Relaxed structures from a DFT study of an adlayer of Me-amd on Ni-terminated δ-Ni2Si(100) (axes b < a < c)

They can include metastable forms and reference structures, such as a clean host or a free molecule. Learned potentials proposed many of the starting structures, and made any amorphous part.

A slab (C28H63N14Ni72Si36), relaxed in rev-vdW-DF2 with the first 48 atoms held:
213
Lattice="13.1821 0 0 -5.6624 11.904 0 0 0 25" pbc="T T F"
Ni -0.02 1.707 6
Ni 10.021 3.691 6
Ni 6.881 5.675 6
Ni 3.74 7.659 6
Ni 0.599 9.643 6
Ni -2.542 11.627 6
Ni 4.464 1.849 6.646
Ni 1.323 3.833 6.646
Ni -1.818 5.817 6.646
Ni 8.223 7.801 6.646
Ni 5.083 9.785 6.646
Ni 1.942 11.769 6.646
Si 8.826 1.8 6.872
Si 5.686 3.784 6.872
Si 2.545 5.768 6.872
Si -0.596 7.752 6.872
Si -3.737 9.736 6.872
Si 6.305 11.72 6.872
Si 2.235 1.8 7.232
Si -0.905 3.784 7.232
Si 9.136 5.768 7.232
Si 5.995 7.752 7.232
Si 2.854 9.736 7.232
Si -0.286 11.72 7.232
Ni 11.055 1.849 7.459
Ni 7.914 3.833 7.459
Ni 4.773 5.817 7.459
Ni 1.632 7.801 7.459
Ni -1.508 9.785 7.459
Ni -4.649 11.769 7.459
Ni 6.571 1.707 8.104
Ni 3.43 3.691 8.104
Ni 0.289 5.675 8.104
Ni -2.851 7.659 8.104
Ni 7.19 9.643 8.104
Ni 4.049 11.627 8.104
Ni 3.47 0.277 8.508
Ni 0.33 2.261 8.508
Ni 10.371 4.245 8.508
Ni 7.23 6.229 8.508
Ni 4.09 8.213 8.508
Ni 0.949 10.197 8.508
Ni 12.169 0.135 9.154
Ni 9.028 2.119 9.154
Ni 5.887 4.103 9.154
Ni 2.747 6.087 9.154
Ni -0.394 8.071 9.154
Ni -3.535 10.055 9.154
Si 7.777 0.182 9.316
Si 4.649 2.144 9.321
Si 1.534 4.149 9.338
Si 8.407 8.091 9.292
Si 5.295 10.085 9.337
Si -1.596 6.171 9.561
Si 1.208 0.169 9.742
Si 8.135 4.123 9.731
Si 4.962 6.129 9.741
Si 11.235 2.172 9.768
Si 1.772 8.083 9.788
Si -1.313 10.039 9.794
Ni 3.052 10.05 9.833
Ni 5.532 0.091 9.95
Ni -0.692 4.109 9.883
Ni 2.412 2.083 9.959
Ni 9.341 6.049 9.952
Ni 6.164 8.021 9.994
Ni 6.862 2.204 10.489
Ni 3.763 4.185 10.514
Ni 7.477 10.086 10.497
Ni 10.051 0.299 10.583
Ni 0.63 6.202 10.639
Ni -2.578 8.156 10.561
Ni -0.056 1.815 11.048
Ni 6.977 5.756 10.997
Ni 3.656 7.744 11.002
Ni 0.715 9.69 11.019
Ni 10.21 3.837 11.08
Ni -2.435 11.621 11.124
Ni 8.295 7.798 11.535
Ni 4.432 1.824 11.559
Ni 1.344 3.79 11.58
Ni 5.045 9.71 11.555
Ni 1.841 11.781 11.552
Ni -1.785 6.076 11.938
Si -3.675 9.758 11.926
Si 8.847 1.769 12.003
Si 5.699 3.777 11.988
Ni 7.976 3.828 12.035
Si 2.535 5.746 12.032
Si 6.188 11.645 12.031
Ni -4.729 11.747 12.005
Ni 4.802 5.871 12.065
Si 2.818 9.796 12.087
Si -0.867 3.905 12.176
Ni -1.315 9.519 12.2
Si 2.233 1.78 12.413
Si 9.132 5.861 12.368
Si -0.39 11.751 12.495
Ni 11.086 1.877 12.616
Ni 1.593 7.836 12.55
Si 6.455 7.316 12.727
Ni 6.62 1.792 12.806
Ni 7.193 9.544 12.832
Ni 3.53 3.728 12.851
Ni 3.96 11.678 12.947
Ni 0.44 5.626 13.096
Ni -3.092 8.019 13.247
Si -0.685 7.619 13.532
H 10.318 4.088 13.967
H 4.313 8.555 14.031
H -2.693 11.106 14.013
N 2.022 1.537 14.242
N 8.819 5.492 14.171
H -4.496 11.516 14.176
N 2.446 7.636 14.306
N -0.785 11.835 14.331
H 0.01 0.92 14.402
N 6.779 6.594 14.456
H 3.004 9.635 14.464
H 0.6 9.745 14.464
N 11.126 1.872 14.592
H -0.781 3.514 14.591
C 1.017 0.585 14.675
N 6.396 1.614 14.665
N 3.583 3.153 14.662
C 3.409 8.636 14.663
N 7.231 9.657 14.723
H 5.3 10.401 14.685
N 9.5 0.231 14.826
C 9.865 4.673 14.772
N 1.392 5.652 14.788
H 4.753 6.763 14.823
C -1.913 11.035 14.774
H 5.242 4.345 14.924
H -1.674 9.969 14.86
C 7.838 5.948 14.954
N -3.92 8.524 15.009
C 2.778 2.222 15.13
H 7.122 3.5 15.116
H 1.113 3.648 15.059
C 5.569 0.731 15.182
C 2.152 6.664 15.177
H 2.031 11.184 15.172
H 8.301 2.207 15.271
C -1.206 2.803 15.305
H 10.652 5.275 15.253
C 10.354 1.104 15.363
C 5.689 6.854 15.383
N -0.256 8.067 15.369
C 6.141 10.342 15.378
C 7.252 2.467 15.461
C 4.445 3.912 15.538
H 9.439 3.954 15.481
C 0.467 9.325 15.47
C 8.255 9.276 15.473
H 6.401 11.379 15.646
C 1.167 4.544 15.674
H -2.551 7.133 15.684
H 3.729 8.605 15.714
H -2.338 11.382 15.724
C 2.894 11.534 15.744
H 1.055 0.396 15.757
H -0.366 2.307 15.819
H 5.765 7.856 15.828
H 1.462 9.192 15.908
H 3.898 4.738 16.012
H 11.44 3.386 16.068
C -3.094 7.993 16.065
H -0.07 10.059 16.083
H 0.215 4.666 16.206
H 5.654 6.115 16.189
H 4.914 3.312 16.333
H 5.801 9.835 16.303
H 3.317 10.68 16.307
H 1.969 4.414 16.41
C 7.917 5.714 16.45
H -2.35 8.723 16.425
H 8.196 0.353 16.489
H 7.061 2.423 16.547
C 2.576 1.979 16.609
N -0.993 6.241 16.621
C 2.581 6.787 16.634
C -0.427 7.411 16.568
C 5.448 0.568 16.684
H 7.288 4.867 16.77
H 8.943 5.507 16.763
H 3.633 6.526 16.814
H 2.739 0.933 16.894
C 10.466 1.215 16.876
H 1.538 2.225 16.882
H 9.517 7.654 16.945
C 8.276 9.719 16.933
H 7.571 6.604 16.99
H 2.454 7.82 16.979
H -1.007 11.777 16.972
H 6.388 0.173 17.097
H 7.733 10.661 17.067
H 11.498 1.429 17.181
H 5.257 1.525 17.184
H 3.232 2.608 17.217
H 9.837 2.032 17.271
H 1.963 6.154 17.277
H -3.877 9.867 17.285
H 10.158 0.287 17.372
H 7.806 8.979 17.604
H -1.877 4.729 17.75
H 0.621 8.961 17.774
C -1.325 5.672 17.906
C -0.094 8.14 17.867
H -1.025 8.559 18.29
H -0.44 5.418 18.528
H -1.97 6.326 18.529
H 0.298 7.432 18.609

A slab (C28H63N14Ni72Si36), relaxed in rev-vdW-DF2 with the first 48 atoms held:
213
Lattice="13.1821 0 0 -5.6624 11.904 0 0 0 25" pbc="T T F"
Ni -0.02 1.707 6
Ni 10.021 3.691 6
Ni 6.881 5.675 6
Ni 3.74 7.659 6
Ni 0.599 9.643 6
Ni -2.542 11.627 6
Ni 4.464 1.849 6.646
Ni 1.323 3.833 6.646
Ni -1.818 5.817 6.646
Ni 8.223 7.801 6.646
Ni 5.083 9.785 6.646
Ni 1.942 11.769 6.646
Si 8.826 1.8 6.872
Si 5.686 3.784 6.872
Si 2.545 5.768 6.872
Si -0.596 7.752 6.872
Si -3.737 9.736 6.872
Si 6.305 11.72 6.872
Si 2.235 1.8 7.232
Si -0.905 3.784 7.232
Si 9.136 5.768 7.232
Si 5.995 7.752 7.232
Si 2.854 9.736 7.232
Si -0.286 11.72 7.232
Ni 11.055 1.849 7.459
Ni 7.914 3.833 7.459
Ni 4.773 5.817 7.459
Ni 1.632 7.801 7.459
Ni -1.508 9.785 7.459
Ni -4.649 11.769 7.459
Ni 6.571 1.707 8.104
Ni 3.43 3.691 8.104
Ni 0.289 5.675 8.104
Ni -2.851 7.659 8.104
Ni 7.19 9.643 8.104
Ni 4.049 11.627 8.104
Ni 3.47 0.277 8.508
Ni 0.33 2.261 8.508
Ni 10.371 4.245 8.508
Ni 7.23 6.229 8.508
Ni 4.09 8.213 8.508
Ni 0.949 10.197 8.508
Ni 12.169 0.135 9.154
Ni 9.028 2.119 9.154
Ni 5.887 4.103 9.154
Ni 2.747 6.087 9.154
Ni -0.394 8.071 9.154
Ni -3.535 10.055 9.154
Si 7.772 0.183 9.302
Si 8.43 8.092 9.275
Si 5.272 10.112 9.262
Si 4.653 2.155 9.358
Si 1.543 4.154 9.361
Si -1.59 6.175 9.569
Si 1.226 0.178 9.729
Si 4.955 6.107 9.744
Si 11.233 2.165 9.783
Si 8.116 4.123 9.764
Si 1.792 8.055 9.839
Ni 6.16 8.055 9.822
Si -1.316 10.025 9.787
Ni 3.028 10.033 9.832
Ni 5.53 0.095 9.947
Ni -0.693 4.104 9.87
Ni 9.337 6.041 9.948
Ni 2.424 2.099 9.969
Ni 6.88 2.237 10.531
Ni 7.458 10.086 10.485
Ni 10.022 0.288 10.55
Ni 3.814 4.244 10.635
Ni -2.623 8.141 10.583
Ni 0.645 6.165 10.679
Ni 6.917 5.79 10.91
Ni -0.032 1.814 11.039
Ni 10.156 3.819 11.038
Ni 0.676 9.655 11.05
Ni 3.723 7.529 11.134
Ni -2.448 11.537 11.128
Ni 8.165 7.82 11.502
Ni 4.973 9.751 11.477
Ni 1.837 11.749 11.524
Ni 4.366 1.738 11.589
Ni 1.361 3.775 11.598
Ni -1.809 6.011 11.949
Si 8.787 1.776 11.966
Si 5.62 3.622 12.043
Si -3.729 9.715 11.993
Si 6.178 11.637 11.97
Ni -4.739 11.727 11.976
Si -0.888 3.868 12.145
Ni 7.876 3.876 12.148
Si 5.955 7.766 12.089
Si 2.764 9.719 12.088
Si 2.64 5.663 12.189
Ni -1.369 9.434 12.212
Si 9.11 5.968 12.298
Si 2.138 1.725 12.497
Ni 11.025 1.83 12.485
Si -0.357 11.687 12.453
Ni 5.033 5.736 12.594
Ni 1.554 7.737 12.562
Ni 7.165 9.606 12.836
Ni 6.617 1.723 12.859
Ni 3.907 11.635 12.899
Ni 3.476 3.597 12.979
Ni 0.442 5.527 13.123
Ni -3.247 7.978 13.373
Si -0.782 7.506 13.46
H 10.018 3.716 13.821
N 8.382 4.989 13.779
H -2.741 11.248 13.96
H 0.076 0.352 14.105
H 4.19 8.41 14.071
N 1.856 1.423 14.34
N 6.213 5.84 14.26
N -0.753 11.724 14.283
N 11.109 1.782 14.436
H -0.214 2.663 14.373
N 2.313 7.535 14.364
C 9.536 4.413 14.505
H 2.902 9.524 14.491
H -1.768 9.89 14.473
H 5.191 10.381 14.476
C 7.445 5.596 14.62
H 0.475 9.597 14.595
C -1.927 10.966 14.634
N 6.368 1.523 14.722
C 3.29 8.523 14.7
N 7.024 9.443 14.716
N 9.443 0.215 14.772
C 0.889 0.45 14.836
N 3.473 2.984 14.8
H 10.26 5.186 14.807
N 1.283 5.547 14.886
H 4.353 6.413 14.936
C -1.108 2.688 15.005
H -1.452 3.736 15.025
H -4.344 11.354 14.986
H 2.034 11.06 15.137
C 5.549 0.604 15.184
C 2.65 2.054 15.236
H 5.156 4.102 15.16
N -3.995 8.636 15.202
C 10.315 1.101 15.262
H 6.986 3.401 15.35
H 0.993 3.558 15.273
C 5.388 6.494 15.269
C 2.023 6.581 15.258
N -0.431 7.85 15.279
C 5.875 10.12 15.283
H 8.236 2.159 15.372
H 9.202 3.848 15.38
H 5.671 7.55 15.359
C 7.179 2.35 15.587
C 0.268 9.098 15.551
C 7.965 9.065 15.57
C 4.335 3.672 15.732
H 3.614 8.494 15.749
H -2.258 11.131 15.663
C 2.874 11.477 15.701
H 0.433 0.776 15.781
C 1.065 4.484 15.834
H 6.174 11.056 15.787
H -0.8 2.429 16.029
C 7.928 5.911 16.017
H 8.99 6.169 16.001
H -2.085 8.727 15.968
H 5.317 9.519 16.02
H 1.228 8.954 16.061
H 3.802 4.486 16.246
N -1.565 6.05 16.212
H -0.34 9.772 16.171
H 5.472 6.015 16.257
C -3.094 8.704 16.343
H 3.352 10.662 16.277
H 8.119 0.276 16.433
H 0.13 4.622 16.392
C -0.808 7.096 16.365
H 4.767 3.019 16.503
H 7.38 6.745 16.455
H 1.888 4.369 16.551
C 5.4 0.361 16.672
C 2.46 1.737 16.702
H 7.004 2.201 16.665
H 7.793 5.037 16.68
C 2.453 6.72 16.714
C 10.444 1.328 16.759
H 2.474 0.655 16.891
H 3.465 6.341 16.912
H -3.239 9.621 16.944
H -1.126 11.646 16.921
H 1.473 2.102 17.028
H 10.34 2.393 17.015
H -3.192 7.842 17.025
H 2.444 7.768 17.034
H 11.439 1.011 17.111
H 10.498 4.533 17.094
C 7.621 9.186 17.055
H 0.628 11.743 17.054
H 5.311 1.296 17.236
H 6.57 8.931 17.233
H 9.708 0.764 17.337
H 3.209 2.217 17.335
C -2.025 5.359 17.396
H 1.769 6.176 17.369
H 7.756 10.223 17.412
H 8.232 8.536 17.687
C -0.45 7.584 17.76
H 0.339 8.338 17.797
H -1.212 4.913 18.007
H -2.612 6.005 18.084
H -1.351 8.016 18.229
H -0.148 6.737 18.392

A slab (C28H63N14Ni72Si36), relaxed in rev-vdW-DF2 with the first 48 atoms held:
213
Lattice="13.1821 0 0 -5.6624 11.904 0 0 0 25" pbc="T T F"
Ni -0.02 1.707 6
Ni 10.021 3.691 6
Ni 6.881 5.675 6
Ni 3.74 7.659 6
Ni 0.599 9.643 6
Ni -2.542 11.627 6
Ni 4.464 1.849 6.646
Ni 1.323 3.833 6.646
Ni -1.818 5.817 6.646
Ni 8.223 7.801 6.646
Ni 5.083 9.785 6.646
Ni 1.942 11.769 6.646
Si 8.826 1.8 6.872
Si 5.686 3.784 6.872
Si 2.545 5.768 6.872
Si -0.596 7.752 6.872
Si -3.737 9.736 6.872
Si 6.305 11.72 6.872
Si 2.235 1.8 7.232
Si -0.905 3.784 7.232
Si 9.136 5.768 7.232
Si 5.995 7.752 7.232
Si 2.854 9.736 7.232
Si -0.286 11.72 7.232
Ni 11.055 1.849 7.459
Ni 7.914 3.833 7.459
Ni 4.773 5.817 7.459
Ni 1.632 7.801 7.459
Ni -1.508 9.785 7.459
Ni -4.649 11.769 7.459
Ni 6.571 1.707 8.104
Ni 3.43 3.691 8.104
Ni 0.289 5.675 8.104
Ni -2.851 7.659 8.104
Ni 7.19 9.643 8.104
Ni 4.049 11.627 8.104
Ni 3.47 0.277 8.508
Ni 0.33 2.261 8.508
Ni 10.371 4.245 8.508
Ni 7.23 6.229 8.508
Ni 4.09 8.213 8.508
Ni 0.949 10.197 8.508
Ni 12.169 0.135 9.154
Ni 9.028 2.119 9.154
Ni 5.887 4.103 9.154
Ni 2.747 6.087 9.154
Ni -0.394 8.071 9.154
Ni -3.535 10.055 9.154
Si 7.777 0.178 9.306
Si 4.648 2.144 9.327
Si 1.54 4.146 9.347
Si 8.406 8.096 9.29
Si 5.296 10.086 9.352
Si -1.598 6.174 9.583
Si 1.212 0.169 9.74
Si 8.136 4.131 9.726
Si 4.959 6.128 9.742
Si 11.227 2.171 9.8
Si 1.769 8.08 9.788
Si -1.312 10.038 9.794
Ni 3.053 10.044 9.837
Ni 5.534 0.09 9.949
Ni -0.688 4.105 9.851
Ni 9.336 6.063 9.945
Ni 2.417 2.079 9.967
Ni 6.165 8.02 9.986
Ni 6.864 2.207 10.479
Ni 3.76 4.181 10.519
Ni 7.481 10.091 10.499
Ni 10.045 0.282 10.569
Ni -2.586 8.168 10.566
Ni 0.627 6.197 10.651
Ni -0.023 1.831 11.027
Ni 6.977 5.768 10.996
Ni 3.645 7.734 11.01
Ni 0.715 9.69 11.024
Ni 10.218 3.904 11.068
Ni -2.43 11.607 11.132
Ni 8.291 7.817 11.536
Ni 1.852 11.777 11.542
Ni 4.428 1.811 11.567
Ni 1.351 3.786 11.595
Ni 5.052 9.677 11.579
Si 8.83 1.766 11.975
Si 5.7 3.777 11.971
Ni 7.98 3.835 12.024
Si 2.536 5.748 12.047
Ni -1.789 6.123 11.977
Si -3.678 9.773 11.96
Si 6.188 11.628 12.012
Ni -4.729 11.767 12.009
Si -0.866 3.967 12.136
Ni 4.802 5.869 12.066
Si 2.823 9.796 12.095
Ni -1.31 9.495 12.21
Si 9.12 5.88 12.369
Si 2.233 1.767 12.456
Ni 11.075 1.879 12.481
Si -0.356 11.735 12.476
Ni 1.589 7.847 12.575
Si 6.433 7.359 12.701
Ni 6.624 1.798 12.788
Ni 7.214 9.581 12.848
Ni 3.535 3.715 12.86
Ni 3.966 11.686 12.941
Ni 0.459 5.629 13.122
Ni -3.113 8.031 13.277
Si -0.68 7.611 13.556
H 10.21 4.027 13.969
H -2.656 11.173 14.034
H 0.249 0.497 14.116
H 4.26 8.654 14.078
N 8.77 5.492 14.164
N 2.056 1.524 14.303
H -0.091 2.707 14.272
N 2.428 7.667 14.341
N -0.707 11.798 14.319
N 11.208 1.889 14.437
N 6.746 6.633 14.434
H 2.909 9.682 14.514
N 6.422 1.619 14.645
H 0.578 9.741 14.585
N 3.633 3.145 14.673
C 3.352 8.7 14.707
N 7.223 9.687 14.737
H -1.641 9.927 14.713
H 5.297 10.444 14.685
C -1.842 11.004 14.745
N 9.544 0.326 14.809
C 1.078 0.588 14.835
C 9.811 4.663 14.765
N 1.422 5.656 14.818
H 4.72 6.829 14.787
H 5.278 4.367 14.902
C 7.791 5.97 14.939
C -0.943 2.749 14.957
H -1.241 3.807 15.021
N -3.938 8.541 15.038
H -4.18 11.489 14.991
H 7.123 3.519 15.073
H 1.194 3.647 15.104
C 5.628 0.713 15.169
C 2.854 2.206 15.162
H 8.323 2.245 15.2
H 10.627 5.27 15.188
C 2.16 6.685 15.207
C 10.412 1.232 15.278
H 2.125 11.221 15.265
C 7.278 2.49 15.417
C 5.655 6.911 15.353
N -0.276 8.017 15.4
C 6.133 10.381 15.384
C 4.498 3.922 15.53
H 9.402 3.992 15.53
C 8.235 9.294 15.496
C 0.417 9.285 15.571
C 1.246 4.544 15.712
H -2.596 7.132 15.721
H -2.199 11.266 15.749
H 6.395 11.418 15.652
H 0.652 0.938 15.783
H 5.741 7.914 15.794
H 3.674 8.674 15.757
C 2.998 11.626 15.784
H -0.572 2.457 15.95
H 3.944 4.742 16.008
H 1.4 9.165 16.043
C -3.118 8.008 16.097
H 5.605 6.176 16.161
H -0.164 9.983 16.188
H 4.986 3.333 16.322
H 0.312 4.639 16.278
H 5.786 9.876 16.306
H 3.482 10.806 16.349
H 2.076 4.426 16.418
C 7.859 5.743 16.436
H -2.359 8.73 16.444
H 8.299 0.444 16.528
H 7.116 2.447 16.509
N -1.046 6.134 16.526
C 2.692 1.944 16.641
C -0.475 7.302 16.557
C 5.532 0.54 16.671
C 2.596 6.803 16.662
C 10.457 1.484 16.775
H 7.222 4.904 16.759
H 8.882 5.53 16.757
H 3.647 6.535 16.835
H 2.723 0.874 16.878
H 6.435 0.04 17.05
H 1.706 2.31 16.968
H 7.519 6.64 16.969
H 9.49 7.688 16.983
H 2.475 7.833 17.017
C 8.245 9.74 16.956
H -0.985 11.839 16.978
H 9.513 1.938 17.117
H 11.26 2.162 17.073
H 7.729 10.698 17.076
H 5.461 1.506 17.185
H 3.446 2.464 17.238
H 10.577 0.541 17.331
H 1.98 6.166 17.304
H -3.91 9.862 17.325
H -1.945 4.548 17.529
H 7.744 9.015 17.622
C -1.423 5.49 17.763
C -0.172 7.952 17.902
H 0.509 8.806 17.868
H -0.564 5.224 18.415
H -2.111 6.099 18.386
H -1.12 8.299 18.35
H 0.248 7.21 18.595

A slab (C32H72N16Ni72Si36), relaxed in rev-vdW-DF2 with the first 48 atoms held:
228
Lattice="13.1821 0 0 -5.6624 11.904 0 0 0 25" pbc="T T F"
Ni -0.02 1.707 6
Ni 10.021 3.691 6
Ni 6.881 5.675 6
Ni 3.74 7.659 6
Ni 0.599 9.643 6
Ni -2.542 11.627 6
Ni 4.464 1.849 6.646
Ni 1.323 3.833 6.646
Ni -1.818 5.817 6.646
Ni 8.223 7.801 6.646
Ni 5.083 9.785 6.646
Ni 1.942 11.769 6.646
Si 8.826 1.8 6.872
Si 5.686 3.784 6.872
Si 2.545 5.768 6.872
Si -0.596 7.752 6.872
Si -3.737 9.736 6.872
Si 6.305 11.72 6.872
Si 2.235 1.8 7.232
Si -0.905 3.784 7.232
Si 9.136 5.768 7.232
Si 5.995 7.752 7.232
Si 2.854 9.736 7.232
Si -0.286 11.72 7.232
Ni 11.055 1.849 7.459
Ni 7.914 3.833 7.459
Ni 4.773 5.817 7.459
Ni 1.632 7.801 7.459
Ni -1.508 9.785 7.459
Ni -4.649 11.769 7.459
Ni 6.571 1.707 8.104
Ni 3.43 3.691 8.104
Ni 0.289 5.675 8.104
Ni -2.851 7.659 8.104
Ni 7.19 9.643 8.104
Ni 4.049 11.627 8.104
Ni 3.47 0.277 8.508
Ni 0.33 2.261 8.508
Ni 10.371 4.245 8.508
Ni 7.23 6.229 8.508
Ni 4.09 8.213 8.508
Ni 0.949 10.197 8.508
Ni 12.169 0.135 9.154
Ni 9.028 2.119 9.154
Ni 5.887 4.103 9.154
Ni 2.747 6.087 9.154
Ni -0.394 8.071 9.154
Ni -3.535 10.055 9.154
Si 4.673 2.178 9.365
Si 1.499 4.145 9.437
Si 8.453 8.115 9.368
Si 5.25 10.115 9.373
Si 7.819 0.187 9.457
Si -1.599 6.125 9.474
Si 1.208 0.136 9.73
Si 11.232 2.184 9.73
Si 4.972 6.089 9.73
Si 1.817 8.137 9.705
Si 8.075 4.101 9.792
Ni 6.185 8.069 9.817
Si -1.334 10.044 9.811
Ni 5.57 0.128 9.862
Ni 2.431 2.098 9.92
Ni 9.358 6.073 9.932
Ni 3.028 10.029 10.04
Ni -0.735 4.057 10.067
Ni 10.016 0.267 10.5
Ni 0.576 6.205 10.509
Ni 6.893 2.191 10.616
Ni -2.474 8.152 10.622
Ni 3.781 4.126 10.657
Ni 7.482 10.046 10.651
Ni 7.019 5.856 10.926
Ni 0.091 1.79 10.993
Ni 3.849 7.752 10.96
Ni 0.622 9.813 11.02
Ni -2.473 11.684 10.992
Ni 9.961 3.821 11.06
Ni 4.43 1.812 11.631
Ni 8.257 7.815 11.619
Ni 1.366 3.743 11.726
Si 2.562 5.786 11.739
Ni 5.03 9.784 11.651
Ni -1.73 5.728 11.809
Ni 2.05 11.786 11.767
Si 6.282 11.751 11.764
Ni 11.12 2.005 12.047
Ni 4.871 5.802 12.013
Ni 1.674 7.934 11.982
Ni -4.649 11.69 12.027
Si 6.026 7.786 12.082
Si -0.198 11.733 12.132
Si 2.235 1.694 12.246
Ni 7.695 3.897 12.204
Si 9.197 5.687 12.304
Ni -1.534 9.804 12.318
Si 5.454 3.611 12.47
Si -0.585 7.754 12.502
Si -3.823 9.652 12.552
Si 8.873 2.009 12.677
Ni 0.533 5.724 12.837
Si 2.88 9.851 12.806
Ni 4.211 11.789 12.845
Si -0.785 3.84 12.923
Ni 6.548 1.664 13.038
Ni -2.903 7.591 12.967
Ni 7.01 9.396 13.286
H 3.551 7.469 13.49
H -0.147 1.514 13.607
Ni 3.368 2.741 13.806
H 5.195 6.006 13.847
H 7.074 6.469 13.867
N 8.309 4.781 13.973
H -4.78 11.858 14.022
H 3.558 0.039 14.202
H 3.551 5.385 14.243
N -1.087 10.113 14.17
N 5.063 3.948 14.267
N -0.209 8.023 14.303
N 9.185 2.677 14.431
N -4.216 9.913 14.386
H 6.155 11.729 14.371
C 4.607 5.299 14.49
C 3.649 7.851 14.505
H 4.507 10.996 14.487
C -0.028 1.88 14.628
C 7.575 5.871 14.628
H -0.033 5.956 14.594
N 2.999 9.151 14.579
N -0.658 3.185 14.735
H 1.744 4.759 14.8
H 1.515 6.925 14.807
N -3.218 7.902 14.814
H 4.715 7.917 14.761
C -1.437 11.348 14.835
H 1.043 1.938 14.867
N 6.255 2.112 14.912
C 8.832 3.871 14.854
C -0.477 9.194 14.894
C -4.524 11.239 14.899
H 5.106 0.06 15.025
H 10.823 1.544 14.95
C 0.433 6.92 14.961
N 6.111 9.727 15.001
C 5.543 11.038 14.954
H 8.228 6.563 15.157
H 3.181 7.125 15.173
H 9.25 0.784 15.322
H -0.505 1.157 15.286
C 9.815 1.727 15.324
C 5.634 3.206 15.268
H 6.833 5.484 15.326
H -2.431 6.032 15.271
C -3.74 9.005 15.282
H -3.696 11.739 15.417
H 4.787 5.678 15.503
H 7.224 0.39 15.569
H 7.79 11.211 15.561
N 2.662 3.126 15.677
C 2.085 4.452 15.797
C -2.704 6.961 15.771
H -1.935 11.176 15.791
C 2.926 9.592 15.895
H 5.351 11.491 15.936
C 6.73 1.271 15.988
H 0.218 6.845 16.036
C -0.799 3.553 16.064
H 2.791 5.223 16.172
H -1.791 7.347 16.248
C 6.236 9.133 16.222
N 2.832 10.847 16.192
C 8.957 4.193 16.32
N 6.409 7.836 16.309
C -0.144 9.464 16.332
H 9.894 2.094 16.352
N -1.102 4.761 16.416
H 0.495 10.352 16.397
H 1.215 4.491 16.462
H 5.898 0.947 16.64
H 7.456 1.797 16.627
H 10.022 4.298 16.565
H 8.454 5.12 16.591
H 9.764 6.746 16.582
C 5.531 3.617 16.708
C 2.834 2.464 16.85
H 2.319 7.671 16.752
H 0.37 8.629 16.811
C -3.793 9.269 16.76
N 3.18 1.198 16.869
H 8.543 3.385 16.937
H 4.792 4.405 16.874
H -1.052 9.688 16.906
H 11.895 1.652 17.021
H 0.438 2.017 17.032
C 2.98 8.517 16.979
H -4.095 10.291 16.999
C -0.558 2.47 17.117
H 6.502 3.969 17.083
H 3.995 8.107 17.079
H 8.682 8.575 17.231
H -2.817 9.077 17.226
H 5.246 2.749 17.314
H 6.649 10.981 17.344
H 6.607 6.126 17.479
C 6.182 9.996 17.483
H 8.79 0.412 17.64
C 6.521 7.215 17.608
C 2.747 11.284 17.57
C -1.128 5.129 17.817
H 5.152 10.168 17.822
H -1.313 6.211 17.904
H 2.666 8.923 17.945
H 1.701 11.311 17.939
H -2.024 11.401 17.985
C 3.379 0.556 18.146
H -0.666 2.885 18.124
H 2.596 4.296 18.081
C 2.654 3.206 18.176
H 7.41 7.524 18.204
H -0.17 4.929 18.337
H 5.646 7.384 18.271
H 6.711 9.497 18.304
H 3.322 10.687 18.296
H -1.924 4.629 18.407
H 4.211 0.987 18.749
H 1.749 2.864 18.7
H 2.484 0.567 18.806
H 3.499 2.974 18.841
